Relaxed structures: amorphous Hf62Y20Mg18 oxynitride with 30% N

A learned potential made each cell by melting and quenching, and DFT then relaxed it at 0 K.

A cell of the glass, with its volume free (Hf25Mg7N18O42Y8), relaxed in r2SCAN+rVV10:
100
Lattice="10.963 0 0 0 10.963 0 0 0 10.963" pbc="T T T"
O 10.179 3.328 0.097
Hf 5.642 9.939 0.083
O 7.909 4.504 0.347
Mg 3.053 8.506 0.261
Hf 2.921 0.938 0.455
Hf 8.42 8.533 0.591
Hf 1.093 6.179 0.806
O 8.107 1.784 0.881
Mg 0.938 3.013 1.112
O 2.097 4.569 1.309
O 5.154 0.648 1.377
Hf 0.519 9.411 1.411
N 7.255 9.985 1.364
O 2.417 10.159 1.447
Hf 6.39 5.399 1.543
O 4.604 8.714 1.743
N 10.344 5.476 1.79
N 7.443 7.19 1.815
Hf 9.039 3.478 1.918
O 1.924 7.669 1.907
O 5.81 3.292 2.143
N 2.681 1.857 2.294
O 4.593 5.894 2.319
N 9.938 8.425 2.328
Hf 7.074 0.724 2.353
Y 3.666 3.898 2.705
Mg 6.412 8.681 2.823
O 0.242 10.895 2.882
N 10.834 2.96 3.037
Hf 9.137 6.569 2.966
N 7.812 4.796 3.144
Y 3.848 10.586 3.141
Hf 3.488 7.288 3.318
O 8.273 2.119 3.411
Hf 1.23 1.516 3.723
Mg 9.744 9.925 3.814
O 7.857 10.368 3.832
O 5.704 1.255 4.049
Hf 6.661 3.261 4.068
Hf 0.523 4.634 4.126
N 2.095 6.014 4.193
O 5.38 9.533 4.345
O 2.74 8.83 4.503
O 10.242 6.285 4.732
O 2.84 0.601 4.846
N 4.823 3.946 4.923
Mg 9.429 2.423 5.003
N 2.12 3.391 4.975
N 4.723 6.694 4.968
Hf 6.658 10.751 5.437
Y 0.822 7.844 5.513
Hf 4.018 2.084 5.621
O 10.534 9.671 5.599
O 0.317 1.286 5.697
O 10.545 3.927 5.831
Hf 3.212 5.312 5.805
N 7.572 3.715 5.91
Hf 6.115 5.518 5.904
O 8.404 0.945 5.993
O 7.744 6.603 6.202
Y 4.386 8.562 6.233
Mg 9.101 5.152 6.313
Mg 1.999 0.038 6.624
N 5.631 1.222 6.792
O 2.565 7.147 6.836
N 6.534 9.334 6.906
Hf 10.044 0.207 7.033
Hf 1.142 2.958 6.958
N 2.917 1.936 7.349
Hf 7.206 2.374 7.435
O 4.839 5.467 7.384
O 3.514 10.137 7.435
O 2.06 4.709 7.647
O 0.048 7.477 7.737
O 10.789 1.981 8.127
Y 8.129 7.466 8.135
O 9.146 9.521 8.106
O 0.705 10.395 8.082
O 8.868 5.218 8.327
Hf 4.254 0.687 8.516
O 8.482 1.063 8.529
Hf 7.237 10.287 8.542
Hf 1.707 6.529 8.645
O 6.18 3.326 8.775
Y 4.163 4.43 9.223
Hf 10.867 8.941 9.179
N 6.016 0.483 9.66
O 0.52 5.397 9.924
O 3.205 6.403 9.905
N 6.987 8.751 9.886
O 3.87 2.201 10.087
O 9.34 7.253 10.103
Y 9.989 1.348 10.195
Hf 9.475 5.168 10.166
O 3.695 10.28 10.211
N 1.174 8.062 10.448
O 1.077 1.362 10.938
Y 6.128 2.548 10.852
O 10.102 10.006 10.879
O 5.3 4.655 10.956

A cell of the glass, with its volume free (Hf25Mg7N18O42Y8), relaxed in r2SCAN+rVV10:
100
Lattice="10.9484 0 0 0 10.9484 0 0 0 10.9484" pbc="T T T"
O 5.85 1.257 0.183
O 2.911 6.378 0.479
O 0.016 6.46 0.455
O 1.629 4.097 0.739
O 8.713 8.091 0.703
O 1.154 9.192 0.657
Y 9.963 9.885 0.744
N 0.637 1.025 0.835
N 4.474 4.087 0.803
O 7.279 3.553 0.858
O 6.271 6.203 0.886
Mg 5.258 10.518 0.993
O 3.323 0.141 1.201
Mg 4.49 2.096 1.669
O 10.256 3.436 1.712
N 8.474 1.068 1.788
O 4.923 8.768 1.775
Mg 7.619 7.11 1.992
Hf 2.989 4.715 2.27
Mg 5.691 4.994 2.283
Hf 10.746 5.563 2.264
Hf 10.463 1.374 2.573
Hf 8.24 3.602 2.598
Hf 1.919 10.112 2.567
N 8.789 5.55 2.824
O 5.5 0.786 2.871
N 10.773 10.292 3.033
N 3.549 3.043 3.391
N 4.15 5.964 3.449
O 10.836 7.266 3.428
N 1.295 4.838 3.514
Hf 4.5 8.009 3.505
Hf 7.366 0.831 3.632
N 6.662 3.992 3.817
O 6.606 7.516 3.84
N 2.482 8.553 3.793
N 2.554 0.251 4.135
O 0.49 2.119 4.138
O 8.903 2.137 4.087
O 8.209 10.071 4.243
Hf 10.071 8.793 4.416
Hf 4.344 0.886 4.727
Hf 1.962 3.266 4.747
O 5.112 9.597 4.706
Y 1.677 6.627 4.821
Y 7.704 5.762 4.918
Y 4.782 4.288 5.088
Hf 6.95 8.913 5.343
O 6.43 1.079 5.428
N 8.653 7.758 5.604
Hf 2.24 9.711 5.594
Y 10.221 1.654 5.889
O 3.645 2.441 5.953
N 0.303 8.665 6.108
N 2.761 5.064 6.206
O 0.101 5.797 6.187
O 5.617 5.948 6.364
O 0.913 0.209 6.509
O 0.87 2.967 6.625
O 3.276 8.098 6.631
O 3.612 10.888 6.577
O 8.746 2.666 7.042
O 8.253 5.505 7.043
Mg 7.383 1.306 7.106
Hf 9.86 7.034 7.169
O 6.328 8.746 7.283
O 8.962 10.652 7.347
Hf 3.812 6.335 7.408
Y 2.349 1.569 7.653
Hf 1.056 4.759 7.67
Mg 6.803 6.651 7.904
Hf 10.787 9.943 7.852
Y 4.48 9.743 8.187
O 6.284 0.337 8.326
Hf 8.709 4.055 8.492
O 8.275 7.805 8.63
N 10.312 5.376 8.746
N 2.293 5.987 8.84
Hf 7.485 9.71 8.9
O 0.841 0.239 9.071
O 4.449 3.61 9.135
O 5.22 6.21 9.126
N 10.757 8.201 9.058
O 6.966 2.965 9.227
O 1.594 3.227 9.22
O 3.587 0.68 9.267
Mg 5.239 1.771 9.315
N 3.049 8.867 9.742
O 7.828 5.466 9.758
O 9.469 2.716 9.975
Hf 9.378 6.817 10.136
O 5.944 9.313 10.107
Hf 2.99 4.527 10.2
Hf 1.578 7.499 10.209
O 8.594 10.816 10.165
Hf 6.052 4.524 10.35
Hf 2.233 10.665 10.483
Hf 7.825 1.684 10.883
Hf 0.31 2.79 10.88
Y 4.786 7.569 10.905

A cell of the glass, with its volume free (Hf25Mg7N18O42Y8), relaxed in r2SCAN+rVV10:
100
Lattice="10.8706 0 0 0 10.8706 0 0 0 10.8706" pbc="T T T"
O 6.616 10.332 0.136
O 4.518 1.047 0.27
N 7.405 2.257 0.307
O 2.904 6.8 0.428
O 5.003 4.541 0.573
N 7.735 5.511 0.592
Mg 0.854 6.879 0.638
O 5.724 7.802 0.632
O 10.425 3.021 0.683
Y 0.452 10.135 0.69
O 2.597 9.951 1.193
Hf 4.634 9.558 1.312
Hf 9.501 4.842 1.428
Hf 7.68 7.44 1.523
O 2.496 3.05 1.572
Hf 4.509 6.381 1.598
Hf 7.499 0.321 1.804
Y 4.637 2.733 1.87
O 9.687 0.557 1.982
O 0.604 5.497 2.032
O 8.371 9.282 2.258
N 0.477 8.5 2.464
Mg 10.506 2.269 2.551
N 9.074 6.49 2.706
N 4.004 8.128 2.765
O 5.972 10.093 2.772
N 6.523 1.711 3.007
Hf 1.995 4.457 3.028
O 3.961 4.952 2.973
N 6.369 6.667 2.967
Hf 2.308 9.285 3.22
O 3.516 0.162 3.335
N 9.137 3.693 3.293
Hf 9.847 9.961 3.524
Hf 10.771 6.912 3.727
N 0.999 2.921 3.984
O 4.023 2.56 4.051
N 0.857 10.718 4.058
Hf 7.757 5.676 4.213
Hf 7.905 2.467 4.338
Hf 5.485 7.878 4.344
Hf 5.263 0.624 4.356
O 8.627 0.389 4.57
Hf 2.251 1.387 4.608
N 1.319 5.696 4.562
Mg 4.723 4.335 4.768
O 6.724 4.059 4.852
O 10.121 8.565 5.081
O 4.389 6.443 5.203
Hf 10.72 4.09 5.272
O 9.553 5.885 5.321
N 2.566 8.824 5.395
O 5.634 9.71 5.427
Mg 2.552 6.778 5.695
N 6.898 6.843 5.765
N 3.771 0.788 5.969
O 6.435 1.639 6.018
Hf 0.821 9.83 5.984
O 9.104 3.027 6.067
O 1.125 1.016 6.37
Mg 8.755 7.432 6.472
Y 8.028 10.843 6.749
N 4.617 4.134 6.847
Hf 3.911 9.748 6.763
O 0.948 4.215 6.875
Hf 5.275 6.219 7.103
Hf 4.515 2.134 7.315
Y 7.369 3.385 7.337
N 10.266 10.134 7.469
O 3.075 6.402 7.554
Mg 2.705 4.489 7.756
O 4.852 8.15 7.802
O 7.861 8.987 7.881
N 2.277 10.012 8.105
O 9.697 6.965 8.155
Hf 0.656 0.703 8.305
O 5.037 0.199 8.377
N 7.935 1.336 8.499
O 2.955 2.089 8.642
Y 10.687 4.892 8.602
O 6.489 5.825 8.797
O 10.858 2.549 8.9
O 5.743 2.903 8.944
Hf 9.674 8.878 9.014
O 8.559 4.04 9.141
Y 2.705 7.72 9.274
O 1.789 4.874 9.449
Y 6.279 8.6 9.434
Hf 3.307 0.16 9.709
Mg 8.495 6.23 9.679
Hf 6.344 1.14 9.787
O 9.894 0.018 10.001
Hf 9.197 2.046 10.015
O 0.571 8.416 10.115
O 4.167 9.235 10.144
O 1.483 0.778 10.306
Hf 6.642 4.242 10.39
O 8.294 8.09 10.395
Y 1.669 3.032 10.506
O 10.272 5.808 10.614

A cell of the glass, with its volume free (Hf25Mg8N18O43Y8), relaxed in r2SCAN+rVV10:
102
Lattice="10.9498 0 0 0 10.9498 0 0 0 10.9498" pbc="T T T"
Y 3.614 1.419 0.027
O 8.298 6.788 0.047
Mg 9.718 5.343 0.064
O 8.204 4.043 0.289
Hf 6.086 9.996 0.309
O 4.018 9.938 0.365
Hf 7.013 2.483 0.622
O 2.486 7.905 0.62
O 5.185 3.202 0.714
Hf 10.682 0.32 0.758
N 2.498 3.576 0.814
Mg 6.958 5.542 0.777
Mg 8.672 8.503 1.015
N 5.008 6.219 1.365
N 6.48 0.676 1.451
Hf 0.888 6.813 1.586
O 10.172 2.058 1.722
Hf 0.678 3.55 1.839
N 6.786 8.848 1.889
Hf 3.975 4.505 1.988
N 10.577 5.207 2.029
Hf 2.908 9.584 2.039
O 9.36 10.274 2.04
O 10.131 7.791 2.089
O 1.073 10.61 2.306
N 3.602 0.561 2.588
O 2.352 5.643 2.589
O 7.416 2.788 2.7
O 7.389 5.974 2.874
Hf 5.888 7.404 2.936
Hf 5.357 1.467 3.024
Mg 7.58 10.505 2.956
N 1.427 8.155 3.332
O 4.111 8.547 3.316
Hf 10.709 9.385 3.416
Hf 9.315 2.58 3.532
N 4.728 3.418 3.585
Y 9.423 6.243 3.732
Mg 6.763 4.3 3.769
N 0.488 2.987 3.969
Y 1.933 1.113 4.084
Hf 2.803 6.884 4.25
O 6.18 0.204 4.282
O 4.657 6.057 4.257
O 8.904 0.989 4.546
O 9.307 8.442 4.512
O 8.786 4.202 4.568
O 6.386 8.099 4.993
O 0.261 10.683 5.008
Y 4.835 9.747 5.213
Hf 4.24 4.113 5.528
O 6.309 4.66 5.6
N 2.269 5.376 5.561
O 3.046 10.93 5.579
N 2.761 2.621 5.806
Hf 1.074 3.655 5.933
Mg 5.669 6.536 5.997
O 3.267 7.967 6.034
O 9.617 6.235 6.204
Y 8.223 8.378 6.308
Hf 9.689 0.895 6.43
Y 1.554 9.571 6.543
Y 8.103 4.562 6.654
O 4.447 5.519 7.138
O 8.218 2.288 7.181
O 5.177 10.718 7.191
Hf 3.55 1.355 7.253
N -0.001 2.3 7.259
O 7.052 6.81 7.341
N 5.201 2.653 7.386
Hf 2.638 6.432 7.423
O 8.149 10.569 7.389
O 10.743 10.498 7.626
N 0.981 7.762 7.779
O 1.08 4.965 7.891
Hf 6.514 1.195 7.978
Hf 10.48 6.37 8.078
N 2.438 10.69 8.299
O 9.132 8.009 8.4
Mg 4.945 4.354 8.649
O 8.976 5.102 8.727
Hf 0.995 1.047 8.884
Mg 4.248 9.767 8.863
N 2.604 2.464 8.951
O 3.298 7.942 8.964
Hf 9.359 10.03 9.094
Y 9.266 2.928 9.258
Hf 7.349 7.26 9.31
O 3.359 5.414 9.469
O 5.308 0.421 9.638
O 7.316 2.014 9.654
Hf 1.813 4.125 9.836
O 6.001 5.729 9.768
Hf 1.363 8.244 9.77
O 5.662 8.343 9.778
N 9.928 0.873 9.877
N 0.457 6.513 10.328
O 7.848 9.431 10.271
Hf 4.359 6.903 10.452
O 10.787 9.401 10.531
O 10.949 3.656 10.58
O 1.517 0.78 10.903

A cell of the glass, with its volume free (Hf25Mg7N18O42Y8), relaxed in r2SCAN+rVV10:
100
Lattice="10.8417 0 0 0 10.8417 0 0 0 10.8417" pbc="T T T"
O 0.33 6.412 0.121
N 4.547 0.892 0.229
N 6.413 3.824 0.311
Hf 4.684 4.991 0.277
O 2.112 8.776 0.444
Mg 2.967 2.308 0.551
O 10.191 9.105 0.621
O 6.99 8.894 0.74
Y 1.058 10.674 0.737
Mg 9.71 5.193 0.997
Hf 3.879 8.003 0.975
Y 8.262 10.567 1.324
O 3.212 4.041 1.38
O 9.398 3.352 1.503
O 5.322 6.519 1.475
N 10.176 0.93 1.573
Y 0.644 7.685 1.91
O 2.548 0.989 2.004
Hf 4.613 0.45 2.319
Y 7.393 7.415 2.339
Y 7.255 3.574 2.435
O 6.524 1.095 2.547
O 2.73 6.92 2.55
O 8.377 5.505 2.609
N 4.183 9.337 2.565
O 0.25 5.501 2.672
Hf 2.125 4.805 2.843
Hf 10.142 2.266 3.05
O 1.202 9.787 3.022
O 9.597 7.719 3.065
O 5.442 4.299 3.32
O 8.28 10.015 3.496
N 1.222 2.981 3.7
Hf 1.882 0.859 3.91
Hf 2.781 8.656 3.982
O 3.853 1.487 4.124
O 8.398 2.382 4.062
Hf 9.856 6.039 4.32
Hf 4.914 5.872 4.417
O 10.688 0.778 4.533
O 6.42 7.303 4.47
Y 10.182 9.368 4.483
Hf 7.328 0.579 4.59
O 1.038 7.679 4.619
N 3.075 4.867 4.651
Mg 4.632 3.177 4.768
O 5.685 10.38 4.996
O 8.361 4.973 5.161
O 3.813 7.527 5.328
O 2.616 10.287 5.27
O 6.153 2.155 5.525
Hf 1.664 3.694 5.606
O 9.106 7.557 5.703
N 0.341 5.183 5.828
Mg 5.44 8.696 5.815
N 5.776 4.986 6.051
Mg 2.019 6.589 6.055
Hf 7.334 6.575 6.249
Hf 7.519 3.441 6.338
N 8.309 0.34 6.422
Y 4.487 0.684 6.379
O 1.264 1.925 6.543
Hf 10.227 1.039 6.669
O 3.642 2.954 6.75
O 0.086 9.873 6.691
O 9.461 3.018 6.828
Mg 2.035 9.694 7.184
Mg 9.794 8.419 7.34
O 4.161 9.422 7.319
N 6.237 7.717 7.496
Hf 10.148 4.834 7.738
O 8.128 5.343 7.678
O 3.285 5.742 7.686
Hf 4.792 4.301 7.819
O 2.16 7.879 7.985
Hf 4.268 7.533 8.193
N 6.572 3.273 8.278
N 10.558 6.828 8.386
Hf 7.96 0.104 8.504
O 2.684 0.304 8.451
N 5.88 0.465 8.498
O 1.175 4.417 8.489
Y 2.094 2.388 8.572
O 9.998 1.004 8.704
N 8.449 8.991 8.95
Hf 1.599 6.276 9.192
O 5.559 5.822 9.31
Hf 4.321 10.457 9.419
O 3.943 3.386 9.623
Hf 7.584 4.722 9.62
N 9.487 4.024 9.711
Hf 6.803 7.936 9.744
Hf 6.074 2.05 10.03
N 4.761 8.533 9.959
Hf 9.732 7.69 10.075
N 7.924 1.198 10.386
O 1.177 1.93 10.517
Hf 9.815 2.173 10.534
O 3.198 6.342 10.482
N 8.131 6.562 10.621

A cell of the glass, with its volume free (Hf25Mg7N18O42Y8), relaxed in r2SCAN+rVV10:
100
Lattice="11.0144 0 0 0 11.0144 0 0 0 11.0144" pbc="T T T"
O 9.144 1.377 0.024
Hf 7.261 2.215 0.033
Hf 8.093 8.533 0.014
Mg 1.056 7.777 0.09
Mg 10.646 0.175 0.322
Hf 6.765 5.264 0.329
Hf 10 5.462 0.313
O 8.432 3.992 0.411
O 6.696 0.23 0.533
O 2.486 1.589 0.488
O 5.683 3.459 0.528
N 2.9 4.303 0.567
O 3.918 10.46 0.613
O 2.879 7.36 0.837
O 1.244 9.98 0.803
O 9.409 9.862 1.037
Mg 9.605 2.765 1.43
Hf 1.458 3.123 1.449
N 5.528 6.352 1.542
N 10.776 6.921 1.645
O 0.011 1.444 1.788
Hf 3.556 5.782 1.842
O 7.377 8.519 1.959
Y 5.287 9.316 2.006
Hf 2.548 0.135 2.083
O 10.764 4.206 2.114
Hf 8.067 0.124 2.164
N 7.99 2.097 2.428
Y 10.629 8.962 2.619
N 8.021 5.146 2.93
Hf 6.969 6.886 3.115
N 2.152 2.003 3.175
O 6.494 10.664 3.182
Hf 10.025 5.755 3.267
O 3.89 10.447 3.451
O 2.804 5.16 3.607
N 1.244 10.248 3.589
Hf 0.316 1.051 3.743
O 5.117 7.828 3.657
O 9.491 10.78 3.695
O 9.181 7.641 3.782
O 5.556 3.334 3.967
Hf 7.475 3.329 3.96
Y 3.552 3.146 4.589
N 0.061 5.404 4.91
Hf 2.623 9.679 5.027
Y 5.738 0.065 5.08
O 6.954 6.805 5.204
N 10.518 1.747 5.416
O 7.373 1.56 5.499
Hf 1.927 5.785 5.545
N 2.642 7.749 5.539
O 8.631 4.062 5.595
Hf 4.842 7.435 5.592
Hf 8.786 8.197 5.658
Hf 8.991 0.327 5.75
N 7.531 9.705 5.873
Hf 10.6 3.681 6.04
O 4.096 5.53 6.006
O 4.56 9.466 5.999
O 4.079 1.425 6.128
O 1.989 3.748 6.244
O 10.199 9.555 6.315
Mg 7.642 5.454 6.587
O 2.047 10.179 6.856
O 6.288 4.166 7.285
O 8.712 7.048 7.296
O 1.014 6.452 7.358
Mg 2.854 2.27 7.488
O 5.583 7.182 7.519
Mg 3.931 10.775 7.484
O 9.089 0.776 7.749
Y 6.795 2.055 7.684
Hf 2.254 8.197 7.836
Hf 4.785 5.268 7.947
N 10.738 3.716 8.023
Y 6.909 8.889 8.019
O 5.927 10.873 8.015
Hf 10.445 10.141 8.31
Mg 10.377 7.08 8.401
O 3.523 3.749 8.706
O 3.16 6.488 8.715
Y 1.439 4.805 8.987
N 3.407 1.039 9.118
N 0.767 8.784 9.1
N 3.589 9.306 9.067
Hf 10.034 2.267 9.241
O 8.044 2.781 9.202
O 8.904 9.184 9.191
N 0.327 0.585 9.424
O 5.728 1.8 9.736
O 5.621 5.626 9.753
Hf 2.151 10.644 9.95
O 0.196 6.256 9.984
Hf 5.236 10.777 9.992
Y 4.441 7.497 10.222
N 6.224 8.907 10.263
Hf 3.953 2.74 10.445
O 0.108 3.471 10.715
N 8.343 6.565 10.774
